Relaxed crystal structures

Y7B (R-3m), relaxed in r2SCAN:
{"group": "R-3m", "cell": {"a": 3.666, "c": 63.55}, "sites": [["Y", "3a", 0, 0, 0], ["Y", "6c", 0, 0, 0.1434], ["Y", "6c", 0, 0, 0.2873], ["Y", "6c", 0, 0, 0.4252], ["B", "3b", 0, 0, 0.5]]}

Y7B (R-3m), relaxed in r2SCAN:
{"group": "R-3m", "cell": {"a": 3.563, "c": 127.408}, "sites": [["B", "6c", 0, 0, 0.3331], ["Y", "6c", 0, 0, 0.0144], ["Y", "6c", 0, 0, 0.7055], ["Y", "6c", 0, 0, 0.0619], ["Y", "6c", 0, 0, 0.752], ["Y", "6c", 0, 0, 0.1085], ["Y", "6c", 0, 0, 0.7984], ["Y", "6c", 0, 0, 0.155]]}

Y7B (Pmma), relaxed in r2SCAN:
{"group": "Pmma", "cell": {"a": 5.836, "b": 3.678, "c": 88.754}, "sites": [["B", "4j", 0.579, 0.5, 0.0098], ["B", "4j", 0.4018, 0.5, 0.0268], ["Y", "2e", 0.25, 0, 0.0088], ["Y", "2e", 0.25, 0, 0.971], ["Y", "2e", 0.25, 0, 0.0482], ["Y", "2f", 0.25, 0.5, 0.9368], ["Y", "2f", 0.25, 0.5, 0.0863], ["Y", "2e", 0.25, 0, 0.9016], ["Y", "2e", 0.25, 0, 0.1219], ["Y", "2f", 0.25, 0.5, 0.8663], ["Y", "2f", 0.25, 0.5, 0.1575], ["Y", "2e", 0.25, 0, 0.8309], ["Y", "2e", 0.25, 0, 0.1929], ["Y", "2f", 0.25, 0.5, 0.7955], ["Y", "2f", 0.25, 0.5, 0.2284], ["Y", "2e", 0.25, 0, 0.76], ["Y", "2e", 0.25, 0, 0.2638], ["Y", "2f", 0.25, 0.5, 0.7246], ["Y", "2f", 0.25, 0.5, 0.2993], ["Y", "2e", 0.25, 0, 0.6891], ["Y", "2e", 0.25, 0, 0.3347], ["Y", "2f", 0.25, 0.5, 0.6537], ["Y", "2f", 0.25, 0.5, 0.3701], ["Y", "2e", 0.25, 0, 0.6183], ["Y", "2e", 0.25, 0, 0.4056], ["Y", "2f", 0.25, 0.5, 0.5828], ["Y", "2f", 0.25, 0.5, 0.441], ["Y", "2e", 0.25, 0, 0.5474], ["Y", "2e", 0.25, 0, 0.4765], ["Y", "2f", 0.25, 0.5, 0.5119]]}

Y7B (P21), relaxed in r2SCAN:
{"group": "P2_1", "cell": {"a": 9.731, "b": 6.044, "c": 9.709, "beta": 119.96}, "sites": [["B", "2a", 0.29, 0, 0.8605], ["Y", "2a", 0.1933, 0.2413, 0.2429], ["Y", "2a", 0.4756, 0.2505, 0.0983], ["Y", "2a", 0.7683, 0.2578, 0.9578], ["Y", "2a", 0.048, 0.2371, 0.809], ["Y", "2a", 0.3318, 0.2326, 0.6645], ["Y", "2a", 0.6181, 0.2381, 0.5289], ["Y", "2a", 0.8988, 0.258, 0.3736]]}

Y7B (Amm2), relaxed in r2SCAN:
{"group": "Amm2", "cell": {"a": 5.832, "b": 3.672, "c": 222.509}, "sites": [["Y", "2a", 0, 0, 0], ["Y", "2a", 0, 0, 0.015], ["Y", "2a", 0, 0, 0.0304], ["Y", "2a", 0, 0, 0.045], ["Y", "2a", 0, 0, 0.0607], ["Y", "2a", 0, 0, 0.0902], ["Y", "2a", 0, 0, 0.1185], ["Y", "2a", 0, 0, 0.1468], ["Y", "2a", 0, 0, 0.1751], ["Y", "2a", 0, 0, 0.2034], ["Y", "2a", 0, 0, 0.2317], ["Y", "2a", 0, 0, 0.26], ["Y", "2a", 0, 0, 0.2883], ["Y", "2a", 0, 0, 0.3166], ["Y", "2a", 0, 0, 0.3449], ["Y", "2a", 0, 0, 0.3732], ["Y", "2a", 0, 0, 0.4015], ["Y", "2a", 0, 0, 0.4298], ["Y", "2a", 0, 0, 0.4581], ["Y", "2a", 0, 0, 0.4863], ["Y", "2a", 0, 0, 0.576], ["Y", "2a", 0, 0, 0.6044], ["Y", "2a", 0, 0, 0.6327], ["Y", "2a", 0, 0, 0.661], ["Y", "2a", 0, 0, 0.6893], ["Y", "2a", 0, 0, 0.7176], ["Y", "2a", 0, 0, 0.7459], ["Y", "2a", 0, 0, 0.7742], ["Y", "2a", 0, 0, 0.8024], ["Y", "2a", 0, 0, 0.8307], ["Y", "2a", 0, 0, 0.859], ["Y", "2a", 0, 0, 0.8873], ["Y", "2a", 0, 0, 0.9156], ["Y", "2a", 0, 0, 0.9439], ["Y", "2a", 0, 0, 0.9722], ["Y", "2b", 0.5, 0, 0.0219], ["Y", "2b", 0.5, 0, 0.0377], ["Y", "2b", 0.5, 0, 0.0531], ["Y", "2b", 0.5, 0, 0.0808], ["Y", "2b", 0.5, 0, 0.109], ["Y", "2b", 0.5, 0, 0.1373], ["Y", "2b", 0.5, 0, 0.1656], ["Y", "2b", 0.5, 0, 0.1939], ["Y", "2b", 0.5, 0, 0.2222], ["Y", "2b", 0.5, 0, 0.2505], ["Y", "2b", 0.5, 0, 0.2788], ["Y", "2b", 0.5, 0, 0.3071], ["Y", "2b", 0.5, 0, 0.3354], ["Y", "2b", 0.5, 0, 0.3637], ["Y", "2b", 0.5, 0, 0.392], ["Y", "2b", 0.5, 0, 0.4203], ["Y", "2b", 0.5, 0, 0.4485], ["Y", "2b", 0.5, 0, 0.4769], ["Y", "2b", 0.5, 0, 0.5064], ["Y", "2b", 0.5, 0, 0.5668], ["Y", "2b", 0.5, 0, 0.5949], ["Y", "2b", 0.5, 0, 0.6232], ["Y", "2b", 0.5, 0, 0.6515], ["Y", "2b", 0.5, 0, 0.6798], ["Y", "2b", 0.5, 0, 0.7081], ["Y", "2b", 0.5, 0, 0.7364], ["Y", "2b", 0.5, 0, 0.7647], ["Y", "2b", 0.5, 0, 0.7929], ["Y", "2b", 0.5, 0, 0.8212], ["Y", "2b", 0.5, 0, 0.8495], ["Y", "2b", 0.5, 0, 0.8778], ["Y", "2b", 0.5, 0, 0.9061], ["Y", "2b", 0.5, 0, 0.9344], ["Y", "2b", 0.5, 0, 0.9627], ["Y", "2b", 0.5, 0, 0.9913], ["B", "4c", 0.1528, 0, 0.5235], ["B", "4c", 0.1524, 0, 0.5521], ["B", "4c", 0.1744, 0, 0.5377], ["B", "4c", 0.3333, 0, 0.5453], ["B", "4c", 0.3342, 0, 0.5301]]}

Y7B (Cmcm), relaxed in r2SCAN:
{"group": "Cmcm", "cell": {"a": 3.629, "b": 90.018, "c": 5.832}, "sites": [["B", "8f", 0, 0.5071, 0.6011], ["Y", "4c", 0, 0.0113, 0.25], ["Y", "4c", 0, 0.9711, 0.25], ["Y", "4c", 0, 0.5458, 0.25], ["Y", "4c", 0, 0.4321, 0.25], ["Y", "4c", 0, 0.0805, 0.25], ["Y", "4c", 0, 0.8967, 0.25], ["Y", "4c", 0, 0.6155, 0.25], ["Y", "4c", 0, 0.3613, 0.25], ["Y", "4c", 0, 0.1505, 0.25], ["Y", "4c", 0, 0.8262, 0.25], ["Y", "4c", 0, 0.6857, 0.25], ["Y", "4c", 0, 0.291, 0.25], ["Y", "4c", 0, 0.2208, 0.25], ["Y", "4c", 0, 0.7559, 0.25]]}

Y7B (Pmmn), relaxed in r2SCAN:
{"group": "Pmmn", "origin": 2, "cell": {"a": 5.838, "b": 3.624, "c": 90.041}, "sites": [["B", "4f", 0.3968, 0.25, 0.954], ["B", "4f", 0.6017, 0.25, 0.9678], ["Y", "2a", 0.25, 0.25, 0.0107], ["Y", "2b", 0.25, 0.75, 0.9727], ["Y", "2a", 0.25, 0.25, 0.0504], ["Y", "2b", 0.25, 0.75, 0.9321], ["Y", "2b", 0.25, 0.75, 0.0851], ["Y", "2a", 0.25, 0.25, 0.8929], ["Y", "2a", 0.25, 0.25, 0.1198], ["Y", "2b", 0.25, 0.75, 0.8575], ["Y", "2b", 0.25, 0.75, 0.1548], ["Y", "2a", 0.25, 0.25, 0.8221], ["Y", "2a", 0.25, 0.25, 0.1898], ["Y", "2b", 0.25, 0.75, 0.7869], ["Y", "2b", 0.25, 0.75, 0.225], ["Y", "2a", 0.25, 0.25, 0.7518], ["Y", "2a", 0.25, 0.25, 0.2601], ["Y", "2b", 0.25, 0.75, 0.7167], ["Y", "2b", 0.25, 0.75, 0.2952], ["Y", "2a", 0.25, 0.25, 0.6815], ["Y", "2a", 0.25, 0.25, 0.3303], ["Y", "2b", 0.25, 0.75, 0.6464], ["Y", "2b", 0.25, 0.75, 0.3654], ["Y", "2a", 0.25, 0.25, 0.6113], ["Y", "2a", 0.25, 0.25, 0.4006], ["Y", "2b", 0.25, 0.75, 0.5762], ["Y", "2b", 0.25, 0.75, 0.4357], ["Y", "2a", 0.25, 0.25, 0.541], ["Y", "2a", 0.25, 0.25, 0.4708], ["Y", "2b", 0.25, 0.75, 0.5059]]}

Y7B (C2/m), relaxed in r2SCAN:
{"group": "C2/m", "cell": {"a": 91.521, "b": 3.619, "c": 8.674, "beta": 93.25}, "sites": [["Y", "4i", 0.0089, 0, 0.3232], ["Y", "4i", 0.02, 0, 0.98], ["Y", "4i", 0.0301, 0, 0.6284], ["Y", "4i", 0.0692, 0, 0.5854], ["Y", "4i", 0.0774, 0, 0.1854], ["Y", "4i", 0.1166, 0, 0.1515], ["Y", "4i", 0.1246, 0, 0.7468], ["Y", "4i", 0.1637, 0, 0.7159], ["Y", "4i", 0.1716, 0, 0.3111], ["Y", "4i", 0.2107, 0, 0.2796], ["Y", "4i", 0.2187, 0, 0.8748], ["Y", "4i", 0.2578, 0, 0.8433], ["Y", "4i", 0.2658, 0, 0.4386], ["Y", "4i", 0.3048, 0, 0.407], ["Y", "4i", 0.3128, 0, 0.0023], ["Y", "4i", 0.3519, 0, 0.9707], ["Y", "4i", 0.3599, 0, 0.5662], ["Y", "4i", 0.399, 0, 0.5342], ["Y", "4i", 0.4068, 0, 0.1308], ["Y", "4i", 0.4454, 0, 0.0983], ["Y", "4i", 0.4545, 0, 0.6953], ["B", "4i", 0.489, 0, 0.2443], ["B", "4i", 0.4921, 0, 0.4412], ["B", "4i", 0.4998, 0, 0.9037]]}
